Relaxed structures: P21/m NbSe3(10-1) on Im-3m W(100)

2 cells of NbSe3(10-1) on 11 of W(100), with [010] along [02-1]; the film is strained by +2.5% and −2.5% in the plane and +0.2% along its normal. The learned potential PET-MAD placed the film on the substrate, for up to three pairs of terminations. DFT then relaxed up to 6 Å on each side of the interface, with the rest of the substrate held and the rest of the film rigid, and the same atoms of each slab alone.

The interface (24 Nb, 72 Se and 88 W atoms), relaxed in r2SCAN+rVV10:
184
Lattice="3.1589 6.3177 0 -12.6354 9.4765 0 0 0 43.2" pbc="T T F"
W -1.573 1.579 6.642
W -4.732 4.738 6.642
W -1.573 4.738 6.642
W 1.586 4.738 6.642
W -7.891 7.897 6.642
W -4.732 7.897 6.642
W -1.573 7.897 6.642
W -11.05 11.056 6.642
W -7.891 11.056 6.642
W -4.732 11.056 6.642
W -7.891 14.214 6.642
W -3.156 3.159 8.037
W 0.002 3.159 8.037
W -6.315 6.318 8.037
W -3.156 6.318 8.037
W 0.002 6.318 8.037
W -12.633 9.477 8.037
W -9.474 9.477 8.037
W -6.315 9.477 8.037
W -3.156 9.477 8.037
W -9.474 12.636 8.037
W -6.315 12.636 8.037
W -1.579 1.579 9.687
W -4.738 4.738 9.687
W -1.579 4.738 9.687
W 1.58 4.738 9.687
W -7.897 7.897 9.687
W -4.738 7.897 9.687
W -1.579 7.897 9.687
W -11.056 11.056 9.687
W -7.897 11.056 9.687
W -4.738 11.056 9.687
W -7.897 14.215 9.687
W 0 0 11.231
W -3.159 3.159 11.231
W 0 3.159 11.231
W -6.318 6.318 11.231
W -3.159 6.318 11.231
W 0 6.318 11.231
W -9.477 9.477 11.231
W -6.318 9.477 11.231
W -3.159 9.477 11.231
W -9.476 12.635 11.231
W -6.318 12.635 11.231
W -1.58 1.571 12.815
W -1.589 4.735 12.823
W 1.577 4.726 12.823
W -4.746 4.753 12.827
W -7.893 7.905 12.834
W -4.736 7.911 12.837
W -1.584 7.901 12.829
W -11.053 11.045 12.822
W -7.888 11.055 12.828
W -4.737 11.068 12.834
W -7.893 14.205 12.832
W -0.006 3.147 14.346
W -3.173 3.163 14.367
W -6.308 6.337 14.406
W -3.164 6.324 14.367
W -0.02 6.301 14.367
W -9.468 9.479 14.398
W -6.306 9.495 14.395
W -3.155 9.499 14.391
W -9.467 12.616 14.389
W -6.307 12.636 14.409
W -9.476 15.771 14.367
W -1.633 1.539 15.895
W 1.579 4.701 15.935
W -1.604 4.696 15.984
W -4.691 4.789 16.012
W -7.883 7.928 15.969
W -4.737 7.93 15.999
W -1.617 7.905 15.992
W -11.079 11.031 15.974
W -7.877 11.057 16.009
W -4.7 11.074 16.029
W -7.882 14.198 15.966
W -0.043 3.058 17.355
W 0.032 6.332 17.447
W -3.267 3.034 17.523
W -3.147 6.369 17.474
W -3.115 9.649 17.519
W -9.504 15.684 17.476
W -6.395 6.431 17.599
W -9.455 9.43 17.608
W -6.352 9.474 17.571
W -9.356 12.583 17.556
W -6.27 12.779 17.612
Se -1.539 1.575 18.807
Se 1.332 4.594 18.756
Se -4.49 8.03 19.022
Se -7.93 14.171 19.126
Se -7.871 7.954 19.199
Se -6.219 4.858 19.586
Se -9.472 11.038 19.611
Se -6.166 11.188 19.681
Se -2.409 5.827 19.985
Se -0.883 9.04 20.138
Se 0.476 2.55 20.927
Se 2.269 5.756 21.14
Nb -0.097 4.897 21.259
Nb -1.873 1.72 21.403
Nb -4.558 4.987 21.526
Nb -3.128 7.973 21.469
Nb -7.705 10.608 21.637
Nb -6.39 13.058 21.582
Se -7.05 6.082 22.532
Se -5.464 9.2 22.477
Se -2.222 3.975 22.64
Se -0.753 7.04 22.656
Se -10.026 11.312 22.884
Se -8.391 14.357 22.866
Se -2.422 9.725 23.325
Se -3.964 6.575 23.457
Se -8.559 8.659 23.472
Se 0.858 4.45 23.73
Se -6.985 11.832 23.739
Se -0.693 1.28 23.772
Nb -6.208 7.632 24.58
Nb -4.628 10.79 24.58
Nb -10.918 9.709 24.873
Nb -9.339 12.868 24.873
Nb -1.178 3.468 25.095
Nb 0.402 6.626 25.095
Se -2.142 5.865 25.521
Se -0.562 9.024 25.521
Se -5.757 5.49 26.011
Se -4.178 8.649 26.011
Se 1.108 2.444 26.175
Se 2.687 5.603 26.175
Se -7.983 6.49 26.281
Se -6.404 9.649 26.281
Se -8.906 10.733 26.304
Se -7.326 13.892 26.304
Se -2.094 1.968 27.081
Se -0.514 5.127 27.081
Se -3.947 4.638 28.715
Se -2.368 7.797 28.715
Se -8.184 8.507 29.491
Se -10.695 9.614 29.506
Se -6.605 11.666 29.491
Se -9.116 12.773 29.506
Se -5.562 7.323 29.617
Se -3.982 10.482 29.617
Se -0.279 1.125 29.774
Se 1.301 4.284 29.774
Se -2.316 3.897 30.273
Se -0.736 7.055 30.273
Nb -3.284 6.298 30.7
Nb -1.704 9.456 30.7
Nb -7.751 6.382 30.919
Nb -6.172 9.541 30.919
Nb -10.887 11.627 31.213
Nb -9.307 14.786 31.213
Se -5.301 5.319 32.101
Se -3.722 8.478 32.101
Se -8.539 10.59 32.112
Se -6.96 13.749 32.112
Se -0.486 3.172 32.398
Se 1.094 6.331 32.398
Se -7.014 7.962 32.895
Se -5.435 11.121 32.895
Se -2.21 5.84 33.192
Se -0.631 8.999 33.192
Se -11.599 10.014 33.177
Se -10.019 13.173 33.177
Nb -9.254 8.974 34.096
Nb -7.675 12.133 34.096
Nb -1.331 1.599 34.375
Nb 0.248 4.758 34.375
Nb -4.224 4.862 34.594
Nb -2.645 8.021 34.594
Se -5.181 7.283 35.053
Se -3.602 10.442 35.053
Se -8.812 6.818 35.524
Se -7.232 9.977 35.524
Se -1.935 3.82 35.656
Se -0.355 6.979 35.656
Se 0.677 2.607 35.784
Se 2.257 5.766 35.784
Se -9.466 11.017 35.767
Se -7.887 14.176 35.767
Se -3.536 6.517 36.581
Se -1.957 9.675 36.581

The strained slab of P21/m NbSe3(10-1) alone (24 Nb and 72 Se atoms), relaxed in r2SCAN+rVV10:
96
Lattice="3.1589 6.3177 0 -12.6354 9.4765 0 0 0 30.72" pbc="T T F"
Se -1.227 2.895 6.642
Se 0.353 6.053 6.642
Se -5.444 6.798 7.452
Se -7.904 7.853 7.47
Se -3.865 9.957 7.451
Se -6.324 11.012 7.47
Se -2.827 5.591 7.575
Se -1.247 8.751 7.574
Se -10.177 8.925 7.729
Se -8.598 12.084 7.73
Se 0.417 2.119 8.19
Se 1.996 5.278 8.19
Nb -0.537 4.541 8.625
Nb 1.042 7.7 8.625
Nb -5.012 4.651 8.879
Nb -3.432 7.81 8.879
Nb -8.139 9.915 9.116
Nb -6.56 13.074 9.116
Se -2.552 3.561 10.06
Se -7.377 5.713 10.06
Se -0.972 6.72 10.06
Se -5.797 8.872 10.06
Se -10.378 10.919 10.345
Se -8.799 14.078 10.345
Se -4.276 6.236 10.86
Se -2.696 9.395 10.86
Se -1.04 0.921 11.135
Se 0.54 4.08 11.135
Se -8.853 8.298 11.124
Se -7.273 11.457 11.124
Nb -6.509 7.264 12.044
Nb -4.93 10.423 12.044
Nb -11.22 9.342 12.337
Nb -9.641 12.501 12.337
Nb -1.479 3.1 12.558
Nb 0.1 6.259 12.558
Se -2.443 5.498 12.985
Se -0.864 8.656 12.985
Se -6.059 5.123 13.474
Se -4.479 8.282 13.474
Se 0.806 2.077 13.639
Se 2.386 5.236 13.639
Se -6.705 9.281 13.745
Se -5.126 12.44 13.745
Se -9.207 10.366 13.767
Se -7.628 13.524 13.767
Se -0.816 4.76 14.544
Se 0.764 7.919 14.544
Se -4.249 4.271 16.179
Se -2.669 7.43 16.179
Se -8.486 8.14 16.954
Se -10.997 9.247 16.969
Se -6.906 11.299 16.954
Se -9.418 12.406 16.969
Se -5.864 6.956 17.08
Se -4.284 10.115 17.08
Se -0.58 0.758 17.238
Se 0.999 3.917 17.238
Se -2.617 3.529 17.737
Se -1.038 6.688 17.737
Nb -3.585 5.93 18.164
Nb -2.006 9.089 18.164
Nb -6.473 9.174 18.382
Nb -4.894 12.333 18.382
Nb -11.188 11.26 18.677
Nb -9.609 14.419 18.677
Se -5.603 4.952 19.565
Se -4.023 8.111 19.565
Se -8.841 10.223 19.576
Se -7.261 13.382 19.576
Se -0.787 2.805 19.862
Se 0.792 5.964 19.862
Se -7.316 7.595 20.359
Se -5.737 10.754 20.359
Se -11.9 9.647 20.64
Se -10.321 12.806 20.64
Se -2.512 5.473 20.656
Se -0.932 8.632 20.656
Nb -9.556 8.607 21.56
Nb -7.976 11.766 21.56
Nb -1.633 1.232 21.839
Nb -0.054 4.391 21.839
Nb -4.526 4.495 22.058
Nb -2.946 7.654 22.058
Se -5.483 6.916 22.517
Se -3.903 10.075 22.517
Se -7.534 9.61 22.988
Se -5.955 12.769 22.988
Se -2.236 3.453 23.119
Se -0.657 6.612 23.119
Se 0.376 2.24 23.248
Se 1.955 5.399 23.248
Se -9.768 10.65 23.231
Se -8.188 13.809 23.231
Se -3.838 6.15 24.045
Se -2.258 9.308 24.045
